Relaxed structures: Pnma Tl2BeF4(001) on P63/mmc MoS2(0001)

2 cells of Tl2BeF4(001) on 10 of MoS2(0001), with [010] along [1-100]; the film is strained by +4.5% and −4.1% in the plane and −0.1% along its normal. The learned potential PET-MAD placed the film on the substrate, for up to three pairs of terminations. DFT then relaxed up to 6 Å on each side of the interface, with the rest of the substrate held and the rest of the film rigid, and the same atoms of each slab alone.

The interface (16 Be, 64 F, 40 Mo, 80 S and 32 Tl atoms), relaxed in r2SCAN+rVV10:
232
Lattice="0 5.4989 0 -15.8738 0 0 0 0 57.6" pbc="T T F"
S -14.288 0.918 6.99
S -11.113 0.918 6.99
S -7.938 0.918 6.99
S -4.763 0.918 6.99
S -1.589 0.918 6.99
S -12.7 3.667 6.99
S -9.525 3.667 6.99
S -6.351 3.667 6.99
S -3.176 3.667 6.99
S -0.001 3.667 6.99
Mo -12.701 1.833 8.546
Mo -9.527 1.833 8.546
Mo -6.352 1.833 8.546
Mo -3.177 1.833 8.546
Mo -0.002 1.833 8.546
Mo -14.289 4.583 8.546
Mo -11.114 4.583 8.546
Mo -7.939 4.583 8.546
Mo -4.764 4.583 8.546
Mo -1.59 4.583 8.546
S -14.289 0.918 10.102
S -11.114 0.918 10.102
S -7.939 0.918 10.102
S -4.764 0.918 10.102
S -1.589 0.918 10.102
S -12.701 3.668 10.102
S -9.526 3.668 10.102
S -6.352 3.668 10.102
S -3.177 3.668 10.102
S -0.002 3.668 10.102
S -12.699 1.833 13.151
S -9.524 1.833 13.151
S -6.349 1.833 13.151
S -3.175 1.833 13.151
S 0 1.833 13.151
S -14.287 4.582 13.151
S -11.112 4.582 13.151
S -7.937 4.582 13.151
S -4.762 4.582 13.151
S -1.587 4.582 13.151
Mo -14.287 0.916 14.707
Mo -11.112 0.916 14.707
Mo -7.937 0.916 14.707
Mo -4.762 0.916 14.707
Mo -1.587 0.916 14.707
Mo -12.699 3.666 14.707
Mo -9.524 3.666 14.707
Mo -6.349 3.666 14.707
Mo -3.175 3.666 14.707
Mo 0 3.666 14.707
S -12.699 1.833 16.263
S -9.524 1.833 16.263
S -6.349 1.833 16.263
S -3.175 1.833 16.263
S 0 1.833 16.263
S -14.287 4.582 16.263
S -11.112 4.582 16.263
S -7.937 4.582 16.263
S -4.762 4.582 16.263
S -1.587 4.582 16.263
S -14.287 0.916 19.353
S -11.112 0.916 19.353
S -7.937 0.916 19.353
S -4.762 0.916 19.353
S -1.587 0.916 19.353
S -12.699 3.666 19.353
S -9.524 3.666 19.353
S -6.349 3.666 19.353
S -3.175 3.666 19.353
S 0 3.666 19.353
Mo -12.699 1.833 20.908
Mo -9.524 1.833 20.908
Mo -6.349 1.833 20.908
Mo -3.175 1.833 20.908
Mo 0 1.833 20.908
Mo -14.287 4.582 20.908
Mo -11.112 4.582 20.908
Mo -7.937 4.582 20.908
Mo -4.762 4.582 20.908
Mo -1.587 4.582 20.908
S -14.287 0.916 22.464
S -11.112 0.916 22.464
S -7.937 0.916 22.464
S -4.762 0.916 22.464
S -1.587 0.916 22.464
S -12.699 3.666 22.464
S -9.524 3.666 22.464
S -6.349 3.666 22.464
S -3.175 3.666 22.464
S 0 3.666 22.464
S -15.87 1.837 25.566
S -12.695 1.839 25.566
S -9.521 1.845 25.563
S -6.345 1.848 25.56
S -3.167 1.842 25.567
S -14.284 4.589 25.565
S -11.106 4.593 25.564
S -7.937 4.599 25.559
S -4.752 4.598 25.561
S -1.583 4.591 25.565
Mo -14.283 0.923 27.124
Mo -11.104 0.927 27.121
Mo -7.935 0.932 27.118
Mo -4.756 0.931 27.119
Mo -1.583 0.921 27.125
Mo -12.691 3.674 27.117
Mo -9.52 3.676 27.12
Mo -6.346 3.688 27.109
Mo -3.168 3.675 27.121
Mo 0 3.67 27.119
S -15.871 1.84 28.679
S -12.689 1.844 28.677
S -9.52 1.845 28.681
S -3.17 1.842 28.68
S -6.346 1.864 28.657
S -14.283 4.577 28.665
S -11.105 4.593 28.677
S -7.932 4.596 28.672
S -4.757 4.594 28.673
S -1.583 4.588 28.682
Tl -6.361 0.414 31.592
Tl -14.291 0.62 31.571
F -8.562 1.919 32.014
F -0.665 2.088 32.017
F -8.613 4.452 32.022
F -0.618 4.621 32.008
Tl -11.087 3.244 32.122
Tl -3.143 3.291 32.117
F -11.73 0.459 32.392
F -3.799 0.561 32.385
F -6.388 3.218 32.355
F -14.318 3.325 32.358
Be -7.921 3.195 32.585
Be -15.851 3.346 32.582
Be -11.983 0.507 33.917
Be -4.04 0.54 33.914
F -8.21 3.195 34.13
F -0.274 3.349 34.126
F -13.516 0.536 34.2
F -5.571 0.516 34.21
Tl -8.774 0.477 34.317
Tl -0.825 0.569 34.314
F -11.297 1.777 34.495
F -3.381 1.805 34.529
F -3.35 4.781 34.51
F -11.326 4.757 34.565
Tl -13.719 3.276 35.163
Tl -5.781 3.271 35.162
Tl -9.81 3.257 36.434
Tl -1.873 3.287 36.43
F -15.356 1.783 36.902
F -7.419 1.783 36.902
F -15.363 4.766 36.895
F -7.426 4.766 36.895
Tl -12.621 0.519 37.44
Tl -4.684 0.519 37.44
F -9.563 0.489 37.459
F -1.626 0.489 37.459
Be -8.02 0.522 37.565
Be -0.083 0.522 37.565
F -12.273 3.252 37.706
F -4.336 3.252 37.706
F -15.501 0.537 39.065
F -7.564 0.537 39.065
Be -11.823 3.271 39.207
Be -3.886 3.271 39.207
Tl -15.168 3.275 39.334
F -10.28 3.303 39.324
Tl -7.231 3.275 39.334
F -2.343 3.303 39.324
F -12.429 2.013 39.873
F -4.492 2.013 39.873
F -12.421 4.527 39.871
F -4.484 4.527 39.871
Tl -10.032 0.524 40.304
Tl -2.095 0.524 40.304
Tl -13.999 0.524 41.559
Tl -6.062 0.524 41.559
F -8.463 2.013 41.986
F -0.526 2.013 41.986
F -8.457 4.528 41.992
F -0.52 4.528 41.992
F -14.251 3.306 42.539
Tl -11.203 3.276 42.526
F -6.314 3.306 42.539
Tl -3.266 3.276 42.526
Be -15.794 3.272 42.652
Be -7.857 3.272 42.652
F -11.533 0.544 42.796
F -3.596 0.544 42.796
F -8.306 3.25 44.152
F -0.369 3.25 44.152
Be -11.987 0.522 44.296
Be -4.05 0.522 44.296
F -13.53 0.486 44.41
Tl -8.649 0.517 44.421
F -5.593 0.486 44.41
Tl -0.712 0.517 44.421
F -11.382 1.778 44.965
F -3.445 1.778 44.965
F -11.39 4.765 44.959
F -3.453 4.765 44.959
Tl -13.78 3.273 45.391
Tl -5.844 3.273 45.391
Tl -9.714 3.272 46.712
Tl -1.777 3.272 46.712
F -15.309 1.786 47.386
F -7.372 1.786 47.386
F -15.308 4.767 47.383
F -7.371 4.767 47.383
Tl -12.683 0.525 47.55
Tl -4.746 0.525 47.55
F -12.131 3.275 47.745
F -4.194 3.275 47.745
F -9.58 0.522 47.766
F -1.643 0.522 47.766
Be -8.043 0.526 48.006
Be -0.106 0.526 48.006
Be -11.774 3.272 49.273
Be -3.837 3.272 49.273
F -15.709 0.526 49.531
F -7.772 0.526 49.531
F -10.236 3.268 49.48
F -2.3 3.268 49.48
Tl -14.985 3.275 49.716
Tl -7.048 3.275 49.716
F -12.411 1.999 49.864
F -4.474 1.999 49.864
F -12.404 4.548 49.864
F -4.467 4.548 49.864
Tl -10.296 0.531 50.536
Tl -2.359 0.531 50.536

The strained slab of Pnma Tl2BeF4(001) alone (16 Be, 64 F and 32 Tl atoms), relaxed in r2SCAN+rVV10:
112
Lattice="0 5.4989 0 -15.8738 0 0 0 0 33.6" pbc="T T F"
Tl -14.37 0.515 7.061
Tl -6.341 0.542 7.474
F -0.364 1.997 8.005
F -0.392 4.554 8.001
F -8.493 2.009 8.101
F -8.483 4.568 8.101
Tl -11.144 3.286 8.167
Tl -3.003 3.288 8.265
F -12.156 0.542 8.35
F -3.769 0.531 8.365
F -14.094 3.304 8.404
F -6.309 3.279 8.447
Be -15.622 3.283 8.602
Be -7.847 3.286 8.671
Be -12.108 0.539 9.897
Be -4.015 0.534 9.893
F -0.15 3.282 10.123
F -5.552 0.534 10.156
F -8.156 3.288 10.215
Tl -8.763 0.537 10.365
Tl -0.634 0.535 10.366
F -11.309 1.797 10.372
F -11.308 4.781 10.372
F -13.539 0.539 10.487
F -3.337 1.798 10.501
F -3.337 4.771 10.507
Tl -5.738 3.283 11.211
Tl -13.645 3.287 11.26
Tl -9.789 3.286 12.478
Tl -1.868 3.285 12.476
F -15.36 1.792 12.975
F -7.423 1.792 12.975
F -15.368 4.775 12.967
F -7.431 4.775 12.967
Tl -12.625 0.529 13.512
F -9.567 0.498 13.531
Tl -4.688 0.529 13.512
F -1.63 0.498 13.531
Be -8.024 0.531 13.637
Be -0.087 0.531 13.637
F -12.277 3.261 13.779
F -4.34 3.261 13.779
F -15.506 0.546 15.137
F -7.569 0.546 15.137
Be -11.828 3.28 15.279
Be -3.891 3.28 15.279
Tl -15.172 3.284 15.406
F -10.285 3.312 15.396
Tl -7.235 3.284 15.406
F -2.348 3.312 15.396
F -12.433 2.022 15.946
F -4.496 2.022 15.946
F -12.425 4.536 15.943
F -4.488 4.536 15.943
Tl -10.037 0.534 16.376
Tl -2.1 0.534 16.376
Tl -14.003 0.534 17.631
Tl -6.066 0.534 17.631
F -8.468 2.022 18.059
F -0.531 2.022 18.059
F -8.462 4.537 18.064
F -0.525 4.537 18.064
F -14.255 3.315 18.611
Tl -11.208 3.286 18.598
F -6.318 3.315 18.611
Tl -3.271 3.286 18.598
Be -15.799 3.281 18.724
Be -7.862 3.281 18.724
F -11.538 0.553 18.868
F -3.601 0.553 18.868
F -8.31 3.259 20.224
F -0.374 3.259 20.224
Be -11.992 0.532 20.369
Be -4.055 0.532 20.369
F -13.534 0.495 20.482
Tl -8.653 0.527 20.493
F -5.598 0.495 20.482
Tl -0.716 0.527 20.493
F -11.386 1.788 21.037
F -3.449 1.788 21.037
F -11.395 4.774 21.031
F -3.458 4.774 21.031
Tl -13.785 3.283 21.463
Tl -5.848 3.283 21.463
Tl -9.719 3.281 22.784
Tl -1.782 3.281 22.784
F -15.314 1.796 23.458
F -7.377 1.796 23.458
F -15.313 4.776 23.455
F -7.376 4.776 23.455
Tl -12.688 0.534 23.622
Tl -4.751 0.534 23.622
F -9.585 0.531 23.838
F -1.648 0.531 23.838
F -12.136 3.284 23.817
F -4.199 3.284 23.817
Be -8.047 0.536 24.078
Be -0.111 0.536 24.078
Be -11.779 3.281 25.345
Be -3.842 3.281 25.345
F -15.713 0.535 25.603
F -7.776 0.535 25.603
F -10.241 3.277 25.553
F -2.304 3.277 25.553
Tl -14.989 3.284 25.788
Tl -7.052 3.284 25.788
F -12.416 2.008 25.936
F -4.479 2.008 25.936
F -12.408 4.557 25.936
F -4.471 4.557 25.936
Tl -10.3 0.541 26.608
Tl -2.363 0.541 26.608
